Relaxed point defects in Sc6MoO12 (R-3)

Each is one defect in a periodic cell, named by the atoms that it adds and removes. Nearby atoms may have rearranged, and its site needn't be the most stable one. Unless it was free, the lattice is the bulk crystal's, which may come from another functional.

One O vacancy (Mo6O71Sc36, charge +2), loosely relaxed in r2SCAN:
113
Lattice="0 -10.656 -2.9096 -9.2284 -5.328 2.9096 -9.2284 0 -8.7288" pbc="T T T"
O -10.817 -10.474 -10.581
O -12.746 -11.771 -9.269
O -8.44 -7.07 -9.252
O -15.713 -13.16 -9.241
Sc -14.704 -11.317 -8.97
Sc -10.542 -7.028 -9.02
Sc -10.043 -3.29 -8.969
Sc -11.379 -10.391 -8.491
Sc -7.876 -8.941 -8.519
O -10.009 -8.892 -8.252
O -10.37 -12.204 -8.182
O -16.585 -10.868 -8.206
O -7.37 -10.886 -8.203
O -11.948 -2.851 -8.189
O -17.49 -14.744 -7.662
O -13.214 -9.462 -7.676
O -6.171 -7.777 -7.665
O -15.44 -7.726 -7.705
O -12.854 -6.751 -7.655
O -8.662 -1.532 -7.703
O -12.255 -13.584 -6.868
O -14.473 -11.878 -6.887
O -10.261 -6.561 -6.918
O -14.849 -14.621 -6.834
O -7.65 -5.592 -6.844
O -9.836 -3.868 -6.848
O -8.474 -12.411 -6.368
O -11.062 -10.415 -6.359
O -17.323 -9.125 -6.374
O -8.122 -9.131 -6.399
O -6.549 -2.488 -6.367
O -13.032 -4.439 -6.327
Sc -10.036 -8.547 -6.219
Sc -16.287 -10.923 -6.053
Sc -7.1 -10.933 -6.097
Sc -5.973 -4.413 -6.06
Sc -11.717 -2.913 -6.062
Sc -10.585 -12.38 -6.05
Sc -15.127 -4.439 -6.018
Mo -13.849 -13.326 -5.828
Mo -9.247 -5.326 -5.816
Sc -12.948 -9.955 -5.555
Sc -3.801 -9.994 -5.577
Sc -16.001 -7.723 -5.603
Sc -6.79 -7.716 -5.58
Sc -12.485 -6.301 -5.558
Sc -8.417 -2.027 -5.585
O -14.946 -9.535 -5.306
O -5.762 -9.55 -5.271
O -14.581 -6.302 -5.275
O -5.386 -6.262 -5.293
O -11.752 -8.22 -5.114
O -12.791 -12.006 -4.838
O -8.719 -6.995 -4.82
O -13.217 -14.762 -4.743
O -10.796 -5.179 -4.738
O -8.255 -4.138 -4.741
O -10.122 -11.927 -3.953
O -7.78 -10.748 -4.038
O -5.586 -3.897 -3.964
O -5.215 -1.192 -3.961
O -3.426 -6.352 -3.532
O -13.152 -9.701 -3.446
O -3.846 -9.687 -3.434
O -6.476 -7.741 -3.444
O -12.764 -6.444 -3.4
Sc -10.099 -14.095 -3.15
Sc -2.453 -8.206 -3.191
Sc -14.728 -6.028 -3.156
Sc -5.919 -9.672 -3.144
Sc -5.404 -5.936 -3.149
Sc -11.841 -8.229 -2.985
Mo -4.672 -2.645 -2.85
Mo -9.129 -10.851 -2.79
Sc -12.56 -11.571 -2.745
Sc -3.317 -11.569 -2.666
Sc -8.332 -7.199 -2.679
Sc -11.412 -5.047 -2.677
Sc -2.18 -4.943 -2.679
Sc -6.669 -13.169 -2.622
Sc -7.944 -3.575 -2.629
O -11.946 -13.504 -2.404
O -5.44 -11.563 -2.386
O -10.341 -6.927 -2.408
O -1.089 -6.811 -2.42
O -7.282 -5.472 -2.35
O -10.015 -3.602 -2.356
O -10.796 -10.19 -2.207
O -8.34 -9.311 -2.046
O -8.553 -12.178 -1.778
O -4.067 -4.157 -1.838
O -6.251 -2.413 -1.83
O -3.71 -1.376 -1.823
O -3.043 -8.176 -1.094
O -5.189 -6.515 -1.06
O -0.984 -1.266 -1.079
O -9.849 -14.499 -1.038
O -5.667 -9.257 -1.014
O -12.211 -8.257 -0.921
O -8.424 -7.063 -0.562
O -1.89 -5.096 -0.581
O -11.145 -5.179 -0.544
O -8.103 -3.802 -0.488
Sc -10.492 -7.089 -0.262
Sc -7.024 -5.651 -0.196
Mo -4.593 -7.989 -0.01
Mo -0.018 -0.02 0.002
Sc -7.854 -8.922 0.224
Sc -8.364 -12.711 0.331
Sc -3.728 -4.686 0.265
O -9.936 -8.927 0.522
O -5.686 -4.252 0.569
O -7.628 -5.547 1.896

One Sc vacancy (Mo6O72Sc35, charge -3), loosely relaxed in r2SCAN:
113
Lattice="0 -10.656 -2.9096 -9.2284 -5.328 2.9096 -9.2284 0 -8.7288" pbc="T T T"
Mo -9.219 -10.647 -11.616
O -10.818 -10.464 -10.627
O -12.714 -11.784 -9.264
O -8.466 -7.047 -9.261
Sc -14.669 -11.324 -8.976
Sc -10.552 -7.097 -8.959
Sc -10.054 -3.337 -8.936
Sc -11.378 -10.399 -8.382
O -10.044 -8.961 -8.427
Sc -8.051 -8.933 -8.417
O -10.312 -12.191 -8.198
O -16.542 -10.859 -8.178
O -7.361 -10.856 -8.237
O -11.941 -2.861 -8.188
O -17.462 -14.697 -7.72
O -13.277 -9.43 -7.668
O -15.465 -7.759 -7.709
O -6.23 -7.755 -7.723
O -12.841 -6.714 -7.711
O -8.553 -1.458 -7.712
O -10.16 -6.374 -6.993
O -14.771 -14.604 -6.894
O -14.432 -11.866 -6.902
O -7.604 -5.572 -6.856
O -12.213 -13.56 -6.822
O -9.762 -3.699 -6.804
O -8.421 -12.41 -6.367
O -11.316 -10.641 -6.393
O -8.093 -9.113 -6.386
O -13.061 -4.387 -6.369
O -6.458 -2.463 -6.378
O -17.329 -9.142 -6.344
Sc -10.5 -12.384 -6.085
Sc -7.147 -10.847 -6.101
Sc -15.152 -4.394 -6.065
Sc -16.273 -10.973 -6.034
Sc -5.973 -4.411 -6.03
Sc -11.645 -2.951 -6.037
Mo -13.85 -13.297 -5.799
Mo -9.243 -5.401 -5.826
Sc -3.777 -9.98 -5.579
Sc -15.959 -7.757 -5.595
Sc -6.862 -7.735 -5.614
Sc -12.511 -6.274 -5.6
Sc -8.39 -2.089 -5.623
Sc -12.938 -9.91 -5.544
O -14.953 -9.56 -5.271
O -5.736 -9.536 -5.277
O -14.614 -6.259 -5.318
O -5.409 -6.284 -5.274
O -12.046 -8.155 -5.242
O -13.269 -14.826 -4.755
O -10.811 -5.087 -4.784
O -8.142 -4.034 -4.812
O -12.936 -12.095 -4.697
O -8.598 -6.707 -4.702
O -10.192 -11.909 -3.975
O -5.251 -1.211 -3.969
O -7.629 -10.912 -3.943
O -5.569 -3.971 -3.935
O -9.797 -9.099 -3.75
O -6.548 -7.824 -3.452
O -12.738 -6.381 -3.453
O -13.056 -9.719 -3.385
O -3.847 -9.724 -3.442
O -3.526 -6.468 -3.421
Sc -5.959 -9.745 -3.151
Sc -2.448 -8.273 -3.165
Sc -11.708 -8.179 -3.217
Sc -5.498 -6.036 -3.151
Sc -14.705 -5.947 -3.165
Sc -10.042 -13.958 -3.136
Mo -9.255 -10.622 -2.943
Mo -4.62 -2.657 -2.923
Sc -6.8 -13.032 -2.675
Sc -3.286 -11.591 -2.672
Sc -8.434 -7.392 -2.653
Sc -2.158 -5.062 -2.661
Sc -11.408 -4.992 -2.674
Sc -7.892 -3.617 -2.717
Sc -12.561 -11.579 -2.637
O -11.952 -13.506 -2.375
O -5.373 -11.599 -2.381
O -1.121 -6.886 -2.364
O -10.366 -6.806 -2.37
O -7.36 -5.552 -2.374
O -9.967 -3.6 -2.367
O -8.603 -12.184 -1.854
O -3.959 -4.123 -1.855
O -3.621 -1.371 -1.877
O -10.789 -10.57 -1.801
O -8.17 -9.438 -1.823
O -6.167 -2.503 -1.84
O -9.866 -14.519 -1.071
O -5.572 -9.274 -1.061
O -12.24 -8.2 -1.058
O -3.085 -8.171 -1.105
O -5.255 -6.491 -1.048
O -0.958 -1.306 -1.05
O -6.484 -13.117 -0.535
O -8.479 -7.076 -0.542
O -11.117 -5.105 -0.527
O -1.883 -5.124 -0.545
O -8.103 -3.8 -0.547
Sc -10.566 -7.053 -0.221
Sc -7.075 -5.613 -0.236
Mo -4.605 -7.997 -0.019
Sc -8.379 -12.642 0.223
Sc -7.914 -8.932 0.242
Sc -3.766 -4.656 0.228
O -9.995 -8.935 0.528
O -5.726 -4.198 0.528
O -7.651 -5.5 1.82

One Sc vacancy (Mo6O72Sc35, charge -2, atomic moments summing to 0.9 μB), loosely relaxed in r2SCAN:
113
Lattice="0 -10.656 -2.9096 -9.2284 -5.328 2.9096 -9.2284 0 -8.7288" pbc="T T T"
O -10.818 -10.44 -10.609
O -12.718 -11.772 -9.269
O -8.442 -7.06 -9.282
Sc -14.675 -11.317 -8.986
Sc -10.51 -7.09 -8.949
Sc -10.058 -3.337 -8.93
Mo -13.835 -8.002 -8.729
Sc -7.844 -8.94 -8.547
Sc -11.394 -10.393 -8.399
O -9.893 -9.012 -8.302
O -10.328 -12.192 -8.203
O -7.354 -10.894 -8.223
O -16.541 -10.846 -8.19
O -11.948 -2.858 -8.191
O -17.471 -14.691 -7.74
O -13.298 -9.444 -7.659
O -15.459 -7.766 -7.709
O -6.216 -7.746 -7.697
O -12.856 -6.712 -7.693
O -8.567 -1.457 -7.713
O -10.158 -6.38 -6.988
O -14.445 -11.877 -6.904
O -14.864 -14.604 -6.839
O -12.244 -13.562 -6.845
O -7.596 -5.591 -6.842
O -9.765 -3.706 -6.807
O -8.105 -9.109 -6.466
O -8.449 -12.418 -6.368
O -11.317 -10.629 -6.415
O -13.071 -4.381 -6.354
O -6.468 -2.473 -6.384
O -17.334 -9.14 -6.344
Sc -10.516 -12.38 -6.09
Sc -7.117 -10.941 -6.107
Sc -15.158 -4.389 -6.052
Sc -11.656 -2.938 -6.057
Sc -16.275 -10.957 -6.036
Sc -5.969 -4.41 -6.03
Mo -13.826 -13.282 -5.802
Mo -9.254 -5.391 -5.814
Sc -3.803 -9.969 -5.591
Sc -15.964 -7.755 -5.59
Sc -6.867 -7.65 -5.625
Sc -12.518 -6.275 -5.593
Sc -8.405 -2.097 -5.634
Sc -12.936 -9.902 -5.542
O -14.953 -9.558 -5.272
O -5.801 -9.508 -5.324
O -14.621 -6.255 -5.31
O -5.398 -6.281 -5.268
O -12.041 -8.154 -5.244
O -13.261 -14.815 -4.764
O -10.809 -5.089 -4.775
O -8.145 -4.037 -4.809
O -12.931 -12.088 -4.699
O -8.604 -6.715 -4.705
O -10.216 -11.894 -3.975
O -7.649 -10.906 -3.97
O -5.251 -1.201 -3.962
O -5.56 -3.973 -3.933
O -9.79 -9.088 -3.75
O -3.879 -9.713 -3.458
O -6.551 -7.809 -3.467
O -12.736 -6.382 -3.452
O -13.053 -9.718 -3.384
O -3.518 -6.473 -3.405
Sc -5.993 -9.735 -3.16
Sc -11.703 -8.181 -3.219
Sc -14.702 -5.971 -3.161
Sc -10.053 -13.952 -3.132
Sc -2.457 -8.289 -3.135
Sc -5.493 -6.04 -3.144
Mo -9.259 -10.621 -2.95
Mo -4.609 -2.671 -2.916
Sc -6.795 -13.042 -2.684
Sc -3.297 -11.578 -2.68
Sc -8.435 -7.396 -2.653
Sc -11.407 -5.005 -2.66
Sc -7.908 -3.628 -2.707
Sc -12.543 -11.572 -2.624
Sc -2.15 -5.079 -2.649
O -11.96 -13.504 -2.367
O -5.386 -11.59 -2.389
O -1.116 -6.893 -2.355
O -10.366 -6.806 -2.36
O -7.352 -5.555 -2.366
O -9.987 -3.59 -2.362
O -8.607 -12.189 -1.875
O -6.194 -2.487 -1.863
O -3.635 -1.365 -1.876
O -10.778 -10.558 -1.789
O -8.141 -9.439 -1.837
O -3.954 -4.109 -1.837
O -9.875 -14.52 -1.07
O -5.527 -9.254 -1.089
O -12.252 -8.19 -1.064
O -5.22 -6.5 -1.051
O -2.986 -8.22 -1.015
O -0.981 -1.295 -1.044
O -6.483 -13.114 -0.541
O -8.482 -7.075 -0.536
O -11.136 -5.104 -0.517
O -1.875 -5.144 -0.527
O -8.112 -3.809 -0.544
Sc -10.576 -7.048 -0.226
Sc -7.072 -5.616 -0.242
Sc -8.376 -12.633 0.199
Sc -7.934 -8.929 0.241
Sc -3.77 -4.668 0.243
O -10.008 -8.929 0.539
O -5.729 -4.206 0.531
O -7.658 -5.506 1.821
Mo -9.227 -5.329 2.905

One Mo vacancy (Mo5O72Sc36, charge -6), loosely relaxed in r2SCAN:
113
Lattice="0 -10.656 -2.9096 -9.2284 -5.328 2.9096 -9.2284 0 -8.7288" pbc="T T T"
O -11.151 -10.152 -10.588
O -12.746 -11.829 -9.22
O -8.491 -7.008 -9.207
Sc -14.69 -11.349 -9.061
Sc -10.531 -6.988 -8.94
Sc -10.029 -3.119 -8.886
Sc -11.366 -10.405 -8.616
Sc -7.964 -8.911 -8.612
O -10.344 -12.208 -8.209
O -16.53 -10.894 -8.231
O -7.351 -10.84 -8.235
O -10.021 -8.914 -8.218
O -12.009 -2.871 -8.098
O -17.054 -14.554 -7.665
O -13.128 -9.472 -7.715
O -15.397 -8.016 -7.693
O -6.202 -7.806 -7.713
O -8.714 -1.934 -7.673
O -12.957 -6.698 -7.606
O -14.424 -11.852 -6.89
O -14.608 -14.638 -6.847
O -12.187 -13.501 -6.832
O -10.233 -6.665 -6.828
O -7.653 -5.561 -6.849
O -10.007 -4.018 -6.85
O -17.359 -9.187 -6.429
O -8.137 -9.111 -6.369
O -8.466 -12.373 -6.348
O -11.09 -10.471 -6.318
O -13.098 -4.419 -6.284
O -6.465 -2.475 -6.309
Sc -10.521 -12.391 -6.058
Sc -16.316 -10.901 -6.117
Sc -7.095 -10.908 -6.113
Sc -10.09 -8.674 -6.069
Sc -5.932 -4.396 -6.098
Sc -15.38 -4.456 -5.969
Sc -11.759 -2.932 -6.023
Mo -13.836 -13.309 -5.838
Mo -9.265 -5.333 -5.807
Sc -16.17 -7.565 -5.681
Sc -8.386 -1.982 -5.709
Sc -13.002 -10.001 -5.597
Sc -3.785 -9.946 -5.612
Sc -6.807 -7.697 -5.613
Sc -12.587 -6.267 -5.532
O -5.751 -9.494 -5.357
O -14.955 -9.57 -5.285
O -11.974 -8.202 -5.264
O -5.394 -6.263 -5.299
O -14.592 -6.302 -5.182
O -12.857 -12.026 -4.756
O -8.606 -6.832 -4.76
O -8.302 -4.033 -4.798
O -13.17 -14.784 -4.745
O -10.814 -5.2 -4.689
O -7.645 -10.783 -4.041
O -9.853 -9.151 -3.969
O -5.601 -3.958 -3.973
O -5.288 -1.2 -3.984
O -10.157 -11.951 -3.93
O -3.866 -9.68 -3.547
O -6.484 -7.781 -3.465
O -13.064 -9.72 -3.43
O -12.708 -6.489 -3.372
O -3.502 -6.414 -3.444
Sc -5.871 -9.716 -3.198
Sc -11.651 -8.285 -3.116
Sc -14.673 -6.037 -3.118
Sc -5.456 -5.981 -3.132
Sc -10.072 -14.002 -3.02
Sc -2.287 -8.417 -3.049
Mo -9.193 -10.649 -2.922
Mo -4.623 -2.673 -2.892
Sc -3.077 -11.526 -2.76
Sc -6.699 -13.05 -2.705
Sc -8.369 -7.309 -2.66
Sc -7.937 -3.592 -2.671
Sc -12.526 -11.587 -2.632
Sc -11.364 -5.075 -2.617
Sc -2.143 -5.08 -2.612
O -11.993 -13.508 -2.42
O -5.361 -11.563 -2.446
O -10.321 -6.872 -2.361
O -7.368 -5.512 -2.41
O -9.991 -3.611 -2.381
O -1.1 -6.794 -2.299
O -8.45 -11.964 -1.878
O -10.805 -10.422 -1.88
O -8.224 -9.317 -1.901
O -6.271 -2.483 -1.897
O -3.85 -1.345 -1.882
O -4.034 -4.132 -1.839
O -9.744 -14.049 -1.057
O -5.501 -9.285 -1.123
O -1.404 -1.43 -1.064
O -12.256 -8.177 -1.017
O -3.061 -7.966 -1.036
O -5.33 -6.51 -1.013
O -6.45 -13.112 -0.631
O -8.437 -7.068 -0.511
O -11.107 -5.143 -0.494
O -1.928 -5.089 -0.498
O -8.115 -3.775 -0.52
Sc -10.495 -7.072 -0.119
Sc -7.092 -5.578 -0.114
Mo -4.614 -7.992 0
Sc -8.431 -12.865 0.158
Sc -7.927 -8.994 0.21
Sc -3.77 -4.634 0.331
O -9.967 -8.974 0.479
O -5.713 -4.154 0.492
O -7.307 -5.83 1.858

One Mo vacancy (Mo5O72Sc36, charge -5, atomic moments summing to 0.8 μB), loosely relaxed in r2SCAN:
113
Lattice="0 -10.656 -2.9096 -9.2284 -5.328 2.9096 -9.2284 0 -8.7288" pbc="T T T"
O -12.724 -11.792 -9.254
O -8.486 -7.009 -9.218
Sc -14.678 -11.34 -9.058
Sc -10.523 -6.988 -8.945
Sc -10.054 -3.139 -8.914
Sc -11.359 -10.385 -8.593
Sc -7.95 -8.911 -8.61
O -10.346 -12.192 -8.213
O -16.52 -10.886 -8.225
O -7.36 -10.849 -8.24
O -10.01 -8.906 -8.217
O -12.02 -2.878 -8.105
O -17.047 -14.552 -7.667
O -13.144 -9.471 -7.708
O -15.412 -7.984 -7.697
O -6.197 -7.797 -7.715
O -8.738 -1.903 -7.697
O -12.958 -6.701 -7.61
O -14.415 -11.859 -6.897
O -14.606 -14.649 -6.835
O -12.183 -13.503 -6.838
O -10.237 -6.644 -6.836
O -16.58 -5.84 -6.841
O -7.651 -5.558 -6.85
O -9.979 -3.977 -6.847
O -8.467 -12.381 -6.359
O -17.362 -9.187 -6.411
O -8.13 -9.114 -6.373
O -11.087 -10.46 -6.332
O -13.09 -4.415 -6.282
O -6.494 -2.48 -6.34
Sc -10.526 -12.386 -6.061
Sc -16.305 -10.906 -6.109
Sc -7.092 -10.915 -6.113
Sc -10.078 -8.659 -6.067
Sc -5.933 -4.397 -6.097
Sc -11.758 -2.919 -6.033
Sc -15.373 -4.442 -5.95
Mo -13.828 -13.309 -5.834
Mo -9.261 -5.33 -5.804
Sc -16.159 -7.585 -5.675
Sc -8.393 -1.984 -5.685
Sc -12.995 -9.992 -5.591
Sc -3.777 -9.938 -5.602
Sc -6.804 -7.701 -5.616
Sc -12.579 -6.263 -5.534
O -5.747 -9.502 -5.352
O -14.952 -9.566 -5.29
O -11.964 -8.197 -5.261
O -5.393 -6.264 -5.299
O -14.594 -6.304 -5.203
O -12.846 -12.024 -4.759
O -8.611 -6.835 -4.767
O -8.294 -4.037 -4.792
O -13.16 -14.773 -4.734
O -10.805 -5.196 -4.692
O -7.654 -10.79 -4.036
O -9.848 -9.149 -3.961
O -5.613 -3.959 -3.97
O -5.299 -1.212 -3.997
O -10.164 -11.946 -3.939
O -3.867 -9.679 -3.528
O -6.495 -7.786 -3.468
O -13.067 -9.718 -3.429
O -12.713 -6.482 -3.378
O -3.507 -6.415 -3.439
Sc -5.88 -9.719 -3.194
Sc -10.064 -14 -3.053
Sc -2.305 -8.395 -3.052
Sc -11.655 -8.282 -3.113
Sc -14.682 -6.045 -3.129
Sc -5.464 -5.99 -3.137
Mo -9.198 -10.652 -2.926
Mo -4.63 -2.674 -2.896
Sc -3.086 -11.542 -2.782
Sc -6.7 -13.065 -2.695
Sc -8.38 -7.323 -2.661
Sc -7.93 -3.598 -2.671
Sc -12.528 -11.584 -2.633
Sc -11.367 -5.07 -2.618
Sc -2.153 -5.074 -2.619
O -11.961 -13.502 -2.39
O -5.37 -11.568 -2.447
O -10.328 -6.87 -2.357
O -7.371 -5.524 -2.395
O -9.99 -3.604 -2.371
O -1.095 -6.794 -2.319
O -8.483 -12.01 -1.882
O -10.808 -10.424 -1.88
O -1.878 -10.142 -1.89
O -8.221 -9.34 -1.892
O -6.275 -2.48 -1.891
O -3.852 -1.333 -1.895
O -4.043 -4.122 -1.831
O -5.501 -9.28 -1.118
O -1.409 -1.431 -1.063
O -9.717 -14.079 -1.031
O -12.261 -8.187 -1.014
O -3.046 -7.996 -1.029
O -5.316 -6.512 -1.019
O -6.437 -13.106 -0.624
O -8.446 -7.077 -0.511
O -11.098 -5.135 -0.491
O -1.937 -5.096 -0.503
O -8.111 -3.794 -0.516
Sc -10.507 -7.073 -0.119
Sc -7.098 -5.599 -0.133
Mo -4.616 -7.991 0.001
Sc -8.398 -12.839 0.189
Sc -7.935 -8.993 0.217
Sc -3.78 -4.642 0.33
O -9.97 -8.974 0.49
O -5.734 -4.192 0.526

One interstitial Sc atom (Mo6O72Sc37, charge +3), loosely relaxed in r2SCAN:
115
Lattice="0 -10.656 -2.9096 -9.2284 -5.328 2.9096 -9.2284 0 -8.7288" pbc="T T T"
Mo -9.225 -10.647 -11.554
O -10.779 -10.44 -10.513
O -8.447 -7.068 -9.288
O -12.719 -11.774 -9.247
Sc -14.698 -11.351 -9.024
Sc -10.516 -7.052 -8.979
Sc -10.076 -3.326 -8.923
Mo -13.771 -8.065 -8.77
Sc -7.943 -8.931 -8.483
Sc -11.366 -10.419 -8.438
O -10.333 -12.204 -8.171
O -7.344 -10.849 -8.205
O -10.01 -8.915 -8.174
O -11.957 -2.871 -8.165
O -15.502 -7.735 -7.778
O -17.445 -14.723 -7.653
O -6.237 -7.768 -7.675
O -12.9 -6.723 -7.704
O -8.624 -1.497 -7.669
O -13.248 -9.439 -7.631
O -14.438 -11.872 -6.914
O -10.232 -6.587 -6.899
O -7.675 -5.541 -6.947
O -9.822 -3.819 -6.876
O -14.787 -14.588 -6.841
O -12.186 -13.573 -6.776
O -8.392 -12.409 -6.376
O -17.35 -9.107 -6.378
O -6.499 -2.46 -6.384
O -11.109 -10.472 -6.319
O -8.11 -9.137 -6.346
O -13.085 -4.385 -6.334
Sc -10.461 -12.403 -6.07
Sc -16.317 -10.894 -6.114
Sc -7.053 -10.907 -6.074
Sc -10.064 -8.639 -6.059
Sc -5.992 -4.389 -6.07
Sc -15.15 -4.388 -5.994
Sc -11.682 -2.958 -6.022
Mo -9.227 -5.336 -5.904
Mo -13.913 -13.249 -5.777
Sc -3.687 -9.908 -5.596
Sc -6.758 -7.754 -5.594
Sc -16 -7.703 -5.617
Sc -12.541 -6.265 -5.646
Sc -8.381 -2.007 -5.621
Sc -12.983 -9.964 -5.522
O -14.963 -9.537 -5.302
O -5.677 -9.547 -5.307
O -11.934 -8.178 -5.269
O -14.609 -6.269 -5.305
O -5.44 -6.244 -5.273
O -8.632 -6.846 -4.855
O -10.836 -5.065 -4.868
O -8.172 -4.071 -4.864
O -13.253 -14.776 -4.737
O -12.942 -12.021 -4.728
O -10.19 -11.871 -4.009
O -7.663 -10.8 -3.968
O -5.247 -1.253 -3.99
O -9.813 -9.067 -3.879
O -5.69 -3.967 -3.871
O -3.787 -9.74 -3.456
O -6.541 -7.871 -3.462
O -12.736 -6.386 -3.48
O -13.093 -9.67 -3.406
O -3.551 -6.434 -3.421
Sc -5.854 -9.782 -3.186
Sc -11.73 -8.154 -3.157
Sc -14.709 -5.996 -3.164
Sc -2.472 -8.229 -3.134
Sc -5.538 -6.074 -3.131
Sc -9.969 -13.688 -2.908
Mo -9.229 -10.655 -2.912
Sc -8.488 -7.618 -2.9
Sc -11.604 -4.778 -2.936
Sc -7.62 -3.541 -2.912
Mo -4.613 -2.663 -2.911
Sc -6.728 -13.153 -2.664
Sc -3.23 -11.594 -2.658
Sc -2.175 -5.073 -2.656
Sc -12.601 -11.529 -2.632
O -7.481 -5.587 -2.465
O -9.897 -3.676 -2.455
O -11.918 -13.438 -2.356
O -5.361 -11.641 -2.412
O -1.12 -6.842 -2.384
O -10.33 -6.74 -2.433
O -8.641 -12.24 -1.941
O -10.792 -10.51 -1.852
O -3.536 -1.359 -1.948
O -8.266 -9.44 -1.813
O -3.979 -4.072 -1.829
O -6.168 -2.401 -1.832
Sc -9.233 -5.327 -1.456
O -5.513 -9.291 -1.092
O -12.285 -8.247 -1.078
O -2.992 -8.216 -1.054
O -5.2 -6.534 -1.082
O -9.827 -14.457 -0.96
O -1.057 -1.259 -0.948
O -6.523 -13.132 -0.551
O -8.561 -6.983 -0.465
O -1.887 -5.135 -0.523
O -8.132 -3.903 -0.491
O -10.968 -5.065 -0.431
Sc -10.832 -7.11 0.006
Sc -6.854 -5.876 0.013
Sc -8.396 -12.67 0.233
Sc -7.998 -8.91 0.248
Sc -3.751 -4.66 0.256
O -7.345 -10.838 0.496
O -10.064 -8.901 0.561
O -5.726 -4.268 0.567
O -7.631 -5.584 1.944

One interstitial Mo atom (Mo7O72Sc36, charge +6), loosely relaxed in r2SCAN:
115
Lattice="0 -10.656 -2.9096 -9.2284 -5.328 2.9096 -9.2284 0 -8.7288" pbc="T T T"
Mo -9.194 -10.648 -11.486
O -10.777 -10.386 -10.517
O -12.707 -11.752 -9.264
O -8.435 -7.093 -9.297
Sc -14.677 -11.335 -9.014
Sc -10.493 -7.041 -9.01
Sc -10.068 -3.327 -8.92
Mo -13.779 -8.072 -8.779
Sc -7.966 -8.944 -8.45
Sc -11.368 -10.403 -8.439
O -10.33 -12.181 -8.178
O -7.348 -10.862 -8.196
O -10.023 -8.892 -8.163
O -11.95 -2.863 -8.162
O -15.55 -7.758 -7.776
O -6.22 -7.792 -7.681
O -12.98 -6.705 -7.725
O -8.637 -1.512 -7.668
O -17.397 -14.749 -7.623
O -13.275 -9.442 -7.648
O -14.413 -11.87 -6.898
O -10.277 -6.564 -6.928
O -7.68 -5.599 -6.945
O -9.807 -3.807 -6.876
O -14.702 -14.609 -6.823
O -12.139 -13.547 -6.777
O -8.419 -12.436 -6.363
O -17.356 -9.132 -6.373
O -6.506 -2.468 -6.385
O -11.118 -10.46 -6.322
O -8.122 -9.145 -6.338
O -13.08 -4.38 -6.336
Sc -10.5 -12.341 -6.081
Sc -16.318 -10.911 -6.116
Sc -7.073 -10.903 -6.068
Sc -10.076 -8.62 -6.054
Sc -6.015 -4.403 -6.066
Mo -9.255 -5.339 -5.971
Sc -15.126 -4.372 -5.962
Sc -11.698 -2.927 -6.023
Mo -13.908 -13.242 -5.768
Sc -12.569 -6.283 -5.68
Sc -3.745 -9.887 -5.583
Sc -15.985 -7.737 -5.617
Sc -6.774 -7.73 -5.624
Sc -8.391 -2.009 -5.625
Sc -13.007 -9.978 -5.534
O -14.978 -9.562 -5.286
O -5.685 -9.531 -5.314
O -11.961 -8.186 -5.281
O -14.616 -6.275 -5.307
O -5.428 -6.258 -5.279
O -8.674 -6.886 -4.9
O -10.835 -5.075 -4.896
O -8.138 -4.084 -4.904
O -13.165 -14.76 -4.71
O -12.903 -12.025 -4.727
O -10.141 -11.918 -4.008
O -7.669 -10.756 -3.965
O -5.273 -1.275 -3.986
O -9.871 -9.071 -3.871
O -5.666 -4.005 -3.862
O -6.564 -7.842 -3.474
O -12.724 -6.405 -3.475
O -13.097 -9.683 -3.401
O -3.8 -9.725 -3.449
O -3.544 -6.45 -3.415
Sc -5.854 -9.762 -3.177
Sc -11.783 -8.203 -3.176
Sc -14.721 -6.026 -3.164
Sc -2.455 -8.252 -3.101
Sc -5.482 -6.092 -3.143
Sc -11.657 -4.763 -3.054
Sc -8.5 -7.664 -3.031
Sc -7.577 -3.53 -3.032
Mo -9.229 -10.653 -2.913
Mo -4.608 -2.661 -2.909
Sc -9.95 -13.635 -2.772
Sc -3.211 -11.581 -2.662
Sc -2.157 -5.078 -2.663
Sc -6.673 -13.105 -2.645
Sc -12.602 -11.55 -2.641
O -7.655 -5.598 -2.494
O -9.812 -3.831 -2.482
O -5.359 -11.627 -2.416
O -1.108 -6.833 -2.39
O -10.262 -6.576 -2.446
O -11.891 -13.468 -2.343
O -3.558 -1.315 -1.957
O -8.58 -12.229 -1.945
O -10.786 -10.555 -1.855
O -8.312 -9.39 -1.815
O -3.954 -4.05 -1.833
O -6.185 -2.447 -1.833
Mo -9.23 -5.318 -1.459
O -5.551 -9.286 -1.092
O -12.263 -8.204 -1.079
O -5.282 -6.548 -1.109
O -3.009 -8.196 -1.046
O -9.781 -14.412 -0.908
O -1.086 -1.248 -0.91
O -6.497 -13.125 -0.54
O -1.883 -5.124 -0.531
O -8.199 -4.06 -0.47
O -8.653 -6.827 -0.445
O -10.785 -5.052 -0.4
Sc -10.874 -7.13 0.13
Sc -6.805 -5.891 0.122
Sc -8.384 -12.691 0.231
Sc -7.961 -8.969 0.257
Sc -3.74 -4.631 0.254
O -7.339 -10.849 0.499
O -10.037 -8.879 0.547
O -5.739 -4.252 0.561
O -7.637 -5.574 1.966
